Relaxed structures from a DFT study of N on O's site in amorphous In-Ga oxide (In:Ga = 3:1)

They can include metastable forms and reference structures, such as a clean host or a free molecule. Learned potentials proposed many of the starting structures, and made any amorphous part.

A periodic cell (Ga18In54NO107, charge +1), relaxed in r2SCAN:
180
Lattice="13.2457 0 0 0 13.2457 0 0 0 13.2457" pbc="T T T"
O 10.002 5.007 0.134
In 3.62 8.274 0.051
Ga 7.175 8.52 0.338
O 1.875 11.364 0.275
In 13.048 11.352 0.252
O 3.53 0.272 0.384
O 6.507 1.305 0.378
In 12.052 5.026 0.598
In 12.808 1.735 0.716
O 11.411 10.045 0.716
O 3.862 3.19 0.935
O 3.467 6.167 0.906
O 6.555 3.908 1.102
O 11.841 13.14 1.077
In 9.699 0.413 1.225
In 8.156 5.305 1.169
O 9.057 2.456 1.429
O 1.033 5.073 1.49
In 12.2 8.213 1.699
In 5.284 13.185 1.656
In 9.329 10.156 1.8
O 8.531 12.105 1.847
O 1.214 1.257 1.886
O 1.016 8.483 1.864
In 2.132 12.588 1.937
Ga 7.26 2.369 2.03
O 12.172 3.352 2
O 3.925 8.822 2.015
In 4.845 4.991 2.07
O 7.39 9.107 2.052
O 11.831 6.212 2.344
O 6.623 6.155 2.526
O 0.284 11.517 2.485
In 2.899 2.349 2.591
In 2.048 6.82 2.565
O 10.299 8.415 2.765
O 6.652 0.896 3.034
O 9.366 4.964 2.987
O 5.624 11.564 2.956
O 3.601 0.465 3.141
Ga 4.456 10.179 3.072
In 10.371 3.018 3.23
Ga 0.197 4.343 3.151
In 11.914 12.636 3.216
O 10.376 0.882 3.319
Ga 10.32 6.547 3.427
O 10.593 11.042 3.489
O 2.893 11.164 3.501
O 4.386 3.458 3.614
O 3.65 5.973 3.625
In 1.107 9.905 3.625
O 7.214 3.302 3.742
In 7.505 12.191 3.705
In 6.993 8.391 3.918
O 1.607 3.224 3.962
O 12.614 8.687 4.044
O 0.88 5.812 4.081
In 7.524 5.281 4.245
Ga 10.976 9.454 4.282
O 8.659 7.157 4.359
O 12.324 3.519 4.452
O 5.104 9.296 4.641
O 7.86 10.255 4.561
In 5.672 2.204 4.711
O 2.077 8.401 4.769
O 12.541 0.334 4.96
In 3.391 12.678 5.04
In 2.996 4.401 5.128
In 3.967 7.46 5.066
O 11.092 6.291 5.181
O 6.046 6.807 5.248
O 9.831 2.933 5.315
O 5.315 0.227 5.416
In 0.433 2.098 5.428
In 0.021 7.072 5.423
O 0.805 10.881 5.576
O 8.491 12.836 5.568
In 10.412 0.854 5.888
O 10.305 9.216 5.951
O 1.969 0.677 6.052
In 11.457 4.274 6.117
O 4.326 3.179 6.327
O 8.116 5.343 6.327
O 2.817 6.078 6.3
In 9.489 7.259 6.3
In 8.777 10.726 6.345
O 6.783 2.402 6.585
O 3.417 11.191 6.582
In 0.01 12.438 6.615
In 1.945 9.5 6.708
In 6.838 0.187 6.802
O 1.568 3.376 6.809
In 5.19 10.046 6.756
O 12.08 2.101 6.909
O 11.115 12.287 6.905
Ga 6.738 6.484 6.957
O 0.244 8.348 7.01
In 8.633 3.346 7.058
O 12.887 5.566 7.106
O 3.902 8.424 7.056
O 6.786 11.225 7.274
O 7.662 8.016 7.395
In 3.001 1.961 7.581
O 9.37 1.465 7.747
Ga 5.77 3.63 7.706
O 5.468 5.514 7.828
O 10.412 4.236 7.916
Ga 0.932 4.605 8.028
In 3.651 6.574 8.118
O 4.153 0.323 8.228
O 10.318 7.356 8.22
In 11.97 8.633 8.321
O 9.342 10.376 8.322
O 0.897 12.473 8.5
Ga 10.673 11.615 8.583
In 3.031 11.893 8.637
O 7.448 3.86 8.742
O 6.787 0.259 8.84
In 11.165 2.303 8.808
O 4.74 2.848 8.979
O 2.091 9.76 9.027
O 4.702 10.434 8.964
O 12.118 10.534 9.01
O 2.337 5.253 9.053
In 11.493 5.671 9.062
O 12.904 4.013 9.315
In 8.638 8.45 9.297
In 6.456 11.458 9.521
Ga 5.046 1.052 9.741
N 2.193 2.139 9.739
O 12.713 7.241 9.704
O 10.225 13.008 9.671
In 8.447 0.982 9.85
O 4.357 7.511 9.868
Ga 3.685 9.226 9.986
Ga 8.383 4.619 10.131
O 9.524 2.692 10.247
O 7.751 6.563 10.174
In 0.572 10.805 10.214
In 3.494 4.003 10.265
In 0.865 0.532 10.359
O 12.217 1.432 10.351
O 7.5 9.881 10.388
O 10.118 5.27 10.561
O 3.36 1.692 10.723
O 2.239 12.125 10.65
O 5.045 12.627 10.754
O 10.069 8.512 10.917
O 6.358 1.62 11.03
In 5.906 6.679 11.091
In 0.209 3.424 11.228
O 7.798 12.49 11.222
Ga 11.106 13.079 11.311
O 5.102 4.759 11.392
In 0.133 7.456 11.623
Ga 8.578 10.829 11.601
O 12.824 12.346 11.555
O 13.03 9.588 11.739
O 3.552 9.721 11.733
O 10.383 11.206 11.658
O 7.951 4.106 11.899
O 2.268 4.018 11.975
In 9.787 6.726 12.01
Ga 11.139 9.511 12.096
O 0.075 5.398 12.201
Ga 6.345 13.224 12.16
O 0.884 1.631 12.303
In 9.812 3.066 12.334
O 2.052 7.215 12.317
In 3.614 11.773 12.266
O 10.003 0.873 12.434
In 6.155 3.19 12.4
O 11.888 3.141 12.643
O 5.652 7.974 12.699
In 2.834 2.046 12.8
O 11.613 7.564 12.92
Ga 1.987 5.48 13.096
O 8.487 9.778 13.091
O 8.126 6.979 13.214
O 5.585 11.892 13.236

A periodic cell (Ga18In54NO107, charge +1), relaxed in HSE06:
180
Lattice="13.2457 0 0 0 13.2457 0 0 0 13.2457" pbc="T T T"
O 10.007 4.979 0.116
In 3.639 8.271 0.057
Ga 7.191 8.494 0.344
O 1.848 11.395 0.279
In 13.032 11.381 0.267
O 3.514 0.279 0.384
O 6.478 1.305 0.366
In 12.044 5.01 0.617
In 12.814 1.743 0.715
O 11.435 10.043 0.699
O 3.472 6.17 0.923
O 3.804 3.206 0.963
O 6.553 3.892 1.073
O 11.86 13.157 1.096
In 9.719 0.42 1.234
In 8.16 5.279 1.159
O 9.048 2.436 1.459
O 1.04 5.07 1.518
In 5.266 13.192 1.649
In 12.196 8.218 1.69
In 9.327 10.159 1.787
O 1.217 1.269 1.876
O 1 8.469 1.903
O 8.559 12.113 1.857
In 2.12 12.597 1.943
Ga 7.248 2.365 2.026
O 12.173 3.352 2.007
O 3.928 8.864 1.992
In 4.837 4.979 2.075
O 7.412 9.076 2.058
O 11.809 6.23 2.319
O 6.621 6.106 2.509
O 0.288 11.527 2.506
In 2.887 2.348 2.612
In 2.032 6.807 2.579
O 10.307 8.426 2.752
O 5.62 11.576 2.945
O 6.633 0.897 3.025
O 9.371 4.962 2.975
O 3.58 0.464 3.14
Ga 4.447 10.196 3.076
In 10.37 3.01 3.233
Ga 0.208 4.335 3.169
In 11.922 12.644 3.232
O 10.401 0.886 3.321
Ga 10.314 6.553 3.42
O 10.613 11.045 3.456
O 2.885 11.177 3.514
O 4.383 3.454 3.625
O 3.641 5.977 3.626
In 1.102 9.907 3.639
O 7.195 3.308 3.734
In 7.498 12.201 3.686
In 7.006 8.415 3.935
O 1.616 3.231 3.99
O 0.85 5.827 4.087
O 12.607 8.697 4.07
In 7.536 5.284 4.224
Ga 10.97 9.465 4.265
O 8.663 7.158 4.352
O 12.332 3.511 4.458
O 7.838 10.278 4.548
O 5.099 9.306 4.639
In 5.678 2.215 4.72
O 2.09 8.418 4.773
O 12.557 0.339 4.972
In 3.385 12.694 5.042
In 3.023 4.395 5.136
In 3.97 7.467 5.057
O 11.087 6.287 5.178
O 6.059 6.839 5.235
O 9.841 2.922 5.314
O 5.296 0.253 5.427
In 13.232 7.076 5.422
In 0.439 2.103 5.451
O 0.791 10.865 5.598
O 8.473 12.828 5.569
In 10.426 0.859 5.905
O 10.251 9.231 5.904
O 1.974 0.685 6.059
In 11.46 4.264 6.114
O 4.33 3.173 6.337
O 8.116 5.323 6.293
O 2.866 6.07 6.287
In 9.506 7.275 6.293
In 8.734 10.72 6.334
O 6.788 2.399 6.593
O 3.394 11.207 6.586
In 0.021 12.434 6.617
In 1.939 9.491 6.704
In 6.825 0.178 6.794
O 1.573 3.364 6.835
In 5.147 10.063 6.75
O 12.083 2.118 6.913
Ga 6.758 6.472 6.931
O 11.144 12.314 6.917
O 0.26 8.317 7.02
In 8.638 3.342 7.054
O 12.883 5.543 7.115
O 3.89 8.43 7.053
O 6.752 11.211 7.262
O 7.707 7.973 7.4
In 3.007 1.964 7.595
O 9.385 1.468 7.738
Ga 5.775 3.63 7.71
O 5.48 5.518 7.805
O 10.418 4.227 7.906
Ga 0.928 4.593 8.046
In 3.667 6.571 8.105
O 4.138 0.325 8.247
O 10.36 7.37 8.204
O 9.335 10.373 8.284
In 12.036 8.596 8.377
O 0.894 12.479 8.502
Ga 10.674 11.592 8.56
In 3.016 11.899 8.641
O 7.462 3.888 8.726
O 6.797 0.237 8.828
In 11.165 2.297 8.804
O 4.743 2.852 8.983
O 2.359 5.243 9.035
O 2.077 9.774 9.033
O 4.682 10.443 8.968
O 12.117 10.513 9.004
In 11.481 5.654 9.054
O 12.908 4.011 9.347
In 8.657 8.457 9.29
In 6.438 11.455 9.52
Ga 5.037 1.048 9.748
O 12.722 7.184 9.734
O 10.194 12.955 9.673
In 8.454 0.952 9.833
N 2.218 2.124 9.762
O 4.335 7.519 9.859
Ga 3.666 9.238 9.989
Ga 8.344 4.68 10.123
O 9.541 2.642 10.234
O 7.71 6.58 10.172
In 0.561 10.827 10.214
O 12.201 1.375 10.32
In 3.496 4.003 10.264
In 0.864 0.546 10.361
O 7.522 9.903 10.358
O 10.088 5.291 10.54
O 3.358 1.71 10.729
O 2.23 12.133 10.652
O 5.043 12.624 10.752
O 10.06 8.499 10.921
O 6.354 1.613 11.02
In 5.871 6.686 11.076
O 7.79 12.493 11.236
In 0.236 3.459 11.252
Ga 11.109 13.084 11.29
O 5.117 4.75 11.372
In 0.145 7.448 11.641
Ga 8.577 10.834 11.601
O 12.82 12.34 11.565
O 13.028 9.565 11.688
O 3.564 9.721 11.742
O 10.38 11.197 11.666
O 7.972 4.087 11.871
O 2.279 4.035 11.975
In 9.812 6.721 12.024
Ga 11.154 9.512 12.077
O 0.083 5.402 12.248
Ga 6.332 13.222 12.158
O 0.884 1.66 12.296
In 9.837 3.059 12.283
In 3.596 11.775 12.271
In 6.187 3.185 12.37
O 2.052 7.219 12.351
O 10.038 0.877 12.452
O 11.902 3.141 12.635
O 5.667 7.947 12.703
In 2.83 2.053 12.81
O 11.62 7.572 12.911
Ga 1.997 5.481 13.123
O 8.464 9.788 13.095
O 8.168 6.968 13.237
O 5.551 11.907 13.234

A periodic cell (Ga18In54NO107, net moment 1 μB), relaxed in r2SCAN:
180
Lattice="13.2457 0 0 0 13.2457 0 0 0 13.2457" pbc="T T T"
O 5.595 11.842 0.027
O 10.013 4.986 0.112
In 3.637 8.278 0.069
O 1.896 11.333 0.306
In 13.075 11.345 0.262
O 6.499 1.226 0.379
Ga 7.191 8.477 0.366
O 3.511 0.245 0.506
In 12.056 5.008 0.589
In 12.858 1.718 0.717
O 11.451 10.037 0.74
O 3.475 6.19 0.929
O 6.478 3.814 1.012
O 3.664 3.298 1.097
In 8.109 5.196 1.081
O 11.867 13.123 1.053
In 9.721 0.402 1.195
O 9.045 2.447 1.386
O 1 5.131 1.488
In 12.229 8.202 1.714
In 5.295 13.139 1.684
In 9.361 10.14 1.796
O 8.557 12.086 1.826
O 1.038 8.49 1.895
O 1.161 1.196 2.001
Ga 7.236 2.324 1.969
O 12.189 3.346 1.989
O 3.945 8.811 2.043
In 2.139 12.556 1.981
In 4.819 4.928 2.074
O 7.411 9.082 2.069
O 11.826 6.202 2.334
O 6.616 6.065 2.461
O 0.291 11.497 2.516
In 2.074 6.823 2.58
In 2.865 2.297 2.695
O 10.322 8.412 2.77
O 9.366 4.944 2.947
O 6.672 0.865 3.045
O 5.654 11.542 3.004
Ga 0.184 4.375 3.147
Ga 4.476 10.163 3.102
O 3.609 0.435 3.213
In 10.367 3.01 3.215
In 11.935 12.65 3.208
O 10.393 0.882 3.255
Ga 10.313 6.529 3.403
O 10.613 11.049 3.495
O 2.913 11.138 3.533
O 7.219 3.276 3.686
O 4.388 3.425 3.686
O 3.656 5.955 3.65
In 1.121 9.897 3.66
In 7.56 12.181 3.695
In 7.013 8.406 3.948
O 1.585 3.262 3.979
O 0.872 5.838 4.083
O 12.63 8.688 4.071
In 7.53 5.258 4.192
O 8.665 7.138 4.333
Ga 10.99 9.456 4.281
O 12.308 3.531 4.434
O 7.907 10.251 4.554
In 5.706 2.183 4.72
O 5.123 9.288 4.677
O 2.094 8.403 4.812
O 12.534 0.346 4.972
In 3.979 7.449 5.092
In 3.397 12.655 5.08
In 3.014 4.397 5.165
O 11.102 6.282 5.166
O 6.064 6.795 5.214
O 9.849 2.898 5.311
In 0.435 2.115 5.42
O 5.306 0.234 5.482
In 0.046 7.08 5.455
O 0.859 10.903 5.606
O 8.532 12.822 5.574
In 10.449 0.852 5.929
O 10.315 9.2 5.944
O 1.963 0.672 6.072
In 11.48 4.284 6.113
O 8.13 5.317 6.282
O 2.84 6.084 6.332
In 9.508 7.235 6.278
O 4.348 3.175 6.37
In 8.794 10.703 6.358
O 6.819 2.39 6.581
O 3.456 11.2 6.635
In 0.06 12.465 6.636
O 1.586 3.415 6.747
In 6.876 0.166 6.805
In 1.972 9.506 6.75
In 5.214 10.027 6.801
O 12.115 2.123 6.921
Ga 6.758 6.457 6.921
O 11.168 12.292 6.929
O 0.252 8.373 7.029
In 8.661 3.341 7.058
O 12.919 5.565 7.122
O 3.921 8.416 7.09
O 6.827 11.184 7.275
O 7.686 7.989 7.356
In 3.012 1.971 7.588
Ga 5.791 3.613 7.716
O 9.42 1.473 7.768
O 5.494 5.504 7.803
O 10.428 4.263 7.897
Ga 0.973 4.582 8.044
In 3.679 6.546 8.165
O 10.341 7.351 8.2
In 11.972 8.651 8.338
O 9.395 10.345 8.322
O 4.121 0.39 8.422
O 0.935 12.464 8.533
Ga 10.707 11.604 8.591
O 7.479 3.866 8.736
In 3.08 11.906 8.688
O 6.841 0.2 8.824
In 11.222 2.343 8.828
O 4.79 2.811 8.996
O 4.743 10.457 9.01
O 12.156 10.542 9.033
O 2.377 5.213 9.082
In 11.52 5.681 9.059
O 2.127 9.788 9.059
O 12.904 4.008 9.319
In 8.659 8.399 9.275
N 1.984 2.293 9.536
In 6.514 11.45 9.568
O 12.731 7.254 9.702
O 10.239 12.974 9.69
In 8.513 0.979 9.85
Ga 5.191 1.112 9.874
O 4.394 7.541 9.87
Ga 3.717 9.24 10.014
Ga 8.412 4.614 10.138
O 9.601 2.731 10.231
O 7.779 6.559 10.161
In 0.609 10.837 10.242
In 0.92 0.578 10.344
In 3.512 3.893 10.333
O 12.237 1.393 10.359
O 7.518 9.794 10.369
O 10.139 5.303 10.553
O 2.289 12.183 10.697
O 5.115 12.673 10.827
O 10.087 8.52 10.914
O 6.783 1.527 10.993
In 5.941 6.704 11.1
In 0.247 3.44 11.241
O 7.834 12.334 11.235
Ga 11.147 13.06 11.312
O 4.306 2.116 11.403
O 5.126 4.834 11.351
In 0.153 7.452 11.62
Ga 8.641 10.704 11.582
O 12.868 12.345 11.569
O 13.075 9.584 11.746
O 10.43 11.17 11.676
O 3.553 9.735 11.756
O 7.952 4.097 11.901
O 2.232 4.027 12.016
In 9.794 6.733 12.016
Ga 11.19 9.485 12.114
In 6.107 3.112 12.248
O 0.036 5.412 12.18
Ga 6.45 13.156 12.197
O 0.974 1.617 12.311
In 9.825 3.043 12.321
O 2.059 7.218 12.337
In 3.645 11.787 12.316
O 10.007 0.848 12.405
O 11.921 3.102 12.639
O 5.665 8.006 12.705
In 2.903 2.064 12.889
O 11.618 7.588 12.922
Ga 2.009 5.487 13.124
O 8.537 9.699 13.105
O 8.105 6.926 13.194

A periodic cell (Ga18In54NO107, net moment 1 μB), relaxed in HSE06:
180
Lattice="13.2457 0 0 0 13.2457 0 0 0 13.2457" pbc="T T T"
O 5.556 11.851 0.024
O 10.023 4.955 0.095
In 3.662 8.27 0.071
O 1.866 11.366 0.31
In 13.056 11.375 0.275
O 6.485 1.214 0.368
Ga 7.21 8.448 0.373
O 3.499 0.252 0.508
In 12.051 4.992 0.61
In 12.867 1.723 0.709
O 11.472 10.037 0.723
O 3.479 6.192 0.947
O 6.481 3.796 0.989
O 3.637 3.302 1.115
In 8.116 5.166 1.069
O 11.889 13.138 1.067
In 9.739 0.407 1.201
O 9.038 2.432 1.403
O 1.01 5.127 1.515
In 12.223 8.21 1.703
In 5.281 13.143 1.674
In 9.357 10.141 1.786
O 8.582 12.092 1.837
O 1.018 8.476 1.936
O 1.174 1.215 1.977
Ga 7.23 2.317 1.963
O 12.196 3.345 1.995
O 3.947 8.853 2.016
In 2.128 12.567 1.986
In 4.813 4.919 2.079
O 7.427 9.054 2.075
O 11.805 6.224 2.309
O 6.617 6.016 2.445
O 0.297 11.513 2.543
In 2.057 6.812 2.594
In 2.861 2.299 2.708
O 10.329 8.426 2.758
O 9.376 4.938 2.939
O 6.654 0.865 3.035
O 5.649 11.555 2.992
Ga 4.468 10.179 3.105
O 3.587 0.437 3.213
O 10.419 0.89 3.235
In 10.372 3.002 3.217
Ga 0.201 4.362 3.164
In 11.939 12.659 3.223
Ga 10.309 6.535 3.397
O 10.63 11.053 3.465
O 2.905 11.151 3.545
O 7.204 3.278 3.68
O 4.385 3.422 3.695
O 3.647 5.96 3.651
In 1.114 9.901 3.674
In 7.551 12.191 3.68
O 1.595 3.261 4.003
In 7.025 8.426 3.962
O 0.845 5.848 4.091
O 12.623 8.7 4.1
In 7.544 5.257 4.17
O 8.67 7.137 4.327
Ga 10.984 9.469 4.266
O 12.315 3.524 4.441
O 7.886 10.272 4.541
In 5.713 2.195 4.726
O 5.118 9.296 4.673
O 2.105 8.419 4.816
O 12.538 0.353 4.987
In 3.983 7.456 5.084
In 3.393 12.67 5.081
In 3.033 4.39 5.175
O 11.099 6.279 5.164
O 6.075 6.825 5.202
O 9.862 2.88 5.312
In 0.439 2.12 5.443
O 5.29 0.259 5.488
In 0.013 7.084 5.452
O 0.841 10.887 5.629
O 8.515 12.816 5.577
O 10.262 9.215 5.899
In 10.466 0.861 5.962
O 1.963 0.677 6.077
In 11.485 4.278 6.111
O 8.127 5.295 6.246
O 2.891 6.077 6.321
In 9.525 7.253 6.271
In 8.751 10.698 6.348
O 4.352 3.168 6.378
O 6.824 2.387 6.588
O 3.433 11.218 6.638
In 0.068 12.462 6.639
In 1.966 9.499 6.747
In 6.861 0.156 6.796
O 1.593 3.411 6.762
In 5.171 10.045 6.796
O 12.119 2.147 6.931
Ga 6.777 6.442 6.894
O 0.269 8.342 7.041
O 11.195 12.325 6.953
In 8.665 3.34 7.051
O 12.915 5.544 7.132
O 3.909 8.425 7.088
O 6.793 11.17 7.258
O 7.731 7.942 7.363
In 3.019 1.973 7.59
Ga 5.798 3.612 7.722
O 9.433 1.486 7.771
O 5.506 5.506 7.784
O 10.433 4.261 7.885
Ga 0.971 4.571 8.059
In 3.694 6.54 8.153
O 10.384 7.369 8.186
O 9.382 10.346 8.287
O 4.104 0.394 8.437
In 12.037 8.618 8.393
O 0.932 12.47 8.537
Ga 10.697 11.586 8.578
O 7.495 3.888 8.723
In 3.065 11.915 8.694
O 6.851 0.176 8.809
In 11.224 2.348 8.832
O 4.798 2.81 9
O 4.726 10.472 9.015
O 12.148 10.526 9.027
O 2.399 5.201 9.065
In 11.509 5.668 9.051
O 2.115 9.806 9.065
In 8.679 8.398 9.271
O 12.908 4.005 9.351
N 1.995 2.287 9.536
In 6.502 11.449 9.572
O 12.744 7.199 9.731
O 10.186 12.926 9.697
In 8.506 0.975 9.831
Ga 5.183 1.11 9.88
O 4.372 7.551 9.858
Ga 3.7 9.254 10.014
Ga 8.383 4.655 10.138
O 9.616 2.701 10.227
O 7.75 6.574 10.162
In 0.594 10.86 10.239
In 0.914 0.592 10.345
O 12.215 1.328 10.321
In 3.519 3.889 10.333
O 7.538 9.805 10.34
O 10.115 5.323 10.533
O 2.274 12.193 10.7
O 5.105 12.676 10.825
O 10.084 8.502 10.917
O 6.78 1.52 10.972
In 5.91 6.708 11.072
O 7.808 12.322 11.249
In 0.274 3.481 11.268
O 5.144 4.828 11.319
Ga 11.14 13.062 11.288
O 4.314 2.13 11.417
In 0.166 7.447 11.639
Ga 8.634 10.704 11.583
O 12.854 12.337 11.578
O 13.071 9.562 11.696
O 10.421 11.156 11.678
O 3.57 9.732 11.765
O 7.963 4.078 11.885
O 2.248 4.049 12.017
In 9.82 6.726 12.029
Ga 11.202 9.486 12.095
In 6.123 3.106 12.228
O 0.045 5.417 12.23
Ga 6.43 13.149 12.196
O 0.983 1.65 12.297
In 9.844 3.032 12.292
In 3.621 11.786 12.321
O 10.035 0.85 12.422
O 2.059 7.224 12.372
O 11.937 3.097 12.63
O 5.685 7.967 12.707
In 2.912 2.071 12.896
O 11.626 7.597 12.913
O 8.518 9.705 13.109
Ga 2.016 5.49 13.15
O 8.163 6.917 13.233

A periodic cell (Ga18In54NO107, charge -1), relaxed in r2SCAN:
180
Lattice="13.2457 0 0 0 13.2457 0 0 0 13.2457" pbc="T T T"
O 5.582 11.844 0.032
O 10.032 4.971 0.101
In 3.653 8.302 0.074
O 1.902 11.316 0.316
In 13.071 11.342 0.277
O 6.505 1.22 0.395
Ga 7.202 8.466 0.365
O 3.515 0.243 0.506
In 12.861 1.7 0.645
In 12.073 4.995 0.573
O 11.459 10.018 0.761
O 3.49 6.204 0.935
O 6.491 3.815 1.006
O 3.72 3.277 1.088
In 8.126 5.186 1.078
O 11.869 13.127 1.074
In 9.725 0.4 1.182
O 9.048 2.444 1.387
O 1.017 5.144 1.492
In 12.243 8.177 1.723
In 5.295 13.139 1.689
In 9.375 10.122 1.804
O 8.579 12.075 1.835
O 1.196 1.207 1.904
O 1.047 8.488 1.9
Ga 7.237 2.32 1.968
O 12.2 3.321 1.952
O 3.968 8.822 2.046
In 2.141 12.55 1.98
In 4.827 4.927 2.075
O 7.422 9.069 2.073
O 11.847 6.166 2.34
O 6.627 6.062 2.459
O 0.295 11.501 2.534
In 2.078 6.824 2.598
In 2.878 2.297 2.674
O 10.344 8.383 2.775
O 9.378 4.933 2.949
O 5.657 11.547 3.015
O 6.675 0.864 3.054
Ga 0.177 4.375 3.125
Ga 4.478 10.169 3.119
O 3.602 0.432 3.212
In 10.384 2.997 3.214
In 11.918 12.641 3.212
O 10.373 0.866 3.258
Ga 10.341 6.505 3.423
O 10.633 11.015 3.504
O 2.909 11.136 3.546
O 3.669 5.959 3.643
O 7.205 3.279 3.682
O 4.374 3.425 3.695
In 1.109 9.885 3.679
In 7.569 12.185 3.695
O 1.568 3.247 3.923
In 7.024 8.4 3.951
O 0.885 5.816 4.096
O 12.655 8.633 4.101
In 7.537 5.256 4.19
O 8.682 7.126 4.335
Ga 11.026 9.421 4.29
O 12.289 3.53 4.405
O 7.91 10.249 4.544
In 5.699 2.195 4.734
O 5.134 9.296 4.689
O 2.116 8.412 4.815
O 12.531 0.355 4.961
In 3.994 7.454 5.094
In 3.403 12.656 5.084
In 2.981 4.398 5.161
O 11.122 6.259 5.192
O 6.072 6.806 5.209
O 9.851 2.877 5.31
In 0.443 2.114 5.388
O 5.306 0.239 5.49
In 0.095 6.982 5.553
O 0.83 10.883 5.624
O 8.536 12.811 5.58
In 10.449 0.86 5.939
O 10.311 9.182 5.934
O 1.956 0.654 6.057
In 11.526 4.253 6.141
O 8.103 5.315 6.279
O 2.853 6.108 6.296
In 9.512 7.214 6.284
O 4.359 3.192 6.376
In 8.791 10.68 6.352
O 6.826 2.385 6.583
O 1.602 3.418 6.641
O 3.453 11.198 6.635
In 0.072 12.485 6.626
In 6.883 0.165 6.807
In 1.967 9.501 6.758
In 5.21 10.024 6.817
O 12.134 2.144 6.929
Ga 6.74 6.461 6.928
O 11.179 12.313 6.929
In 8.661 3.345 7.051
O 0.259 8.348 7.063
O 3.908 8.421 7.108
O 12.977 5.429 7.207
O 6.833 11.178 7.279
O 7.685 7.986 7.353
In 3.002 1.993 7.597
Ga 5.792 3.625 7.719
O 9.421 1.473 7.779
O 5.467 5.518 7.809
O 10.386 4.29 7.869
Ga 0.985 4.199 8.249
In 3.609 6.528 8.165
O 10.344 7.378 8.197
O 9.431 10.31 8.299
O 4.091 0.404 8.431
In 11.967 8.693 8.357
O 0.952 12.503 8.513
Ga 10.699 11.615 8.578
O 7.477 3.884 8.73
In 3.079 11.907 8.69
O 6.826 0.2 8.827
In 11.209 2.375 8.848
O 4.826 2.797 9.001
In 11.523 5.711 9.02
O 4.744 10.461 9.014
O 12.172 10.59 9.032
O 2.324 5.241 9.115
O 2.111 9.837 9.08
In 8.658 8.393 9.278
N 1.814 2.575 9.378
O 12.688 3.997 9.424
In 6.513 11.454 9.583
O 12.689 7.297 9.728
O 10.132 12.893 9.722
In 8.501 0.984 9.852
Ga 5.186 1.113 9.879
O 4.355 7.55 9.861
Ga 3.698 9.251 10.011
Ga 8.392 4.648 10.134
O 7.734 6.576 10.149
In 0.99 0.741 10.182
O 9.589 2.734 10.234
O 12.196 1.225 10.263
In 3.471 3.843 10.3
In 0.595 10.934 10.279
O 7.534 9.804 10.361
O 10.108 5.346 10.518
O 2.279 12.279 10.688
O 5.112 12.672 10.827
O 10.079 8.532 10.928
O 6.787 1.522 11.008
In 5.887 6.694 11.072
In 0.313 3.5 11.236
O 5.101 4.818 11.322
O 7.817 12.325 11.26
Ga 11.171 13.062 11.274
O 4.314 2.1 11.416
In 0.179 7.479 11.614
Ga 8.652 10.707 11.587
O 12.866 12.342 11.636
O 13.081 9.596 11.744
O 10.436 11.166 11.71
O 3.565 9.759 11.754
O 7.946 4.109 11.899
In 9.817 6.736 12.019
O 2.268 4.037 12.056
Ga 11.201 9.486 12.124
O 0.985 1.634 12.229
In 6.093 3.123 12.24
O 0.078 5.443 12.196
Ga 6.442 13.158 12.208
In 9.831 3.045 12.308
O 2.082 7.246 12.34
In 3.628 11.813 12.306
O 10.038 0.857 12.402
O 11.944 3.106 12.582
O 5.676 7.989 12.702
In 2.898 2.058 12.891
O 11.636 7.583 12.927
Ga 2.029 5.514 13.128
O 8.528 9.705 13.113
O 8.153 6.932 13.226
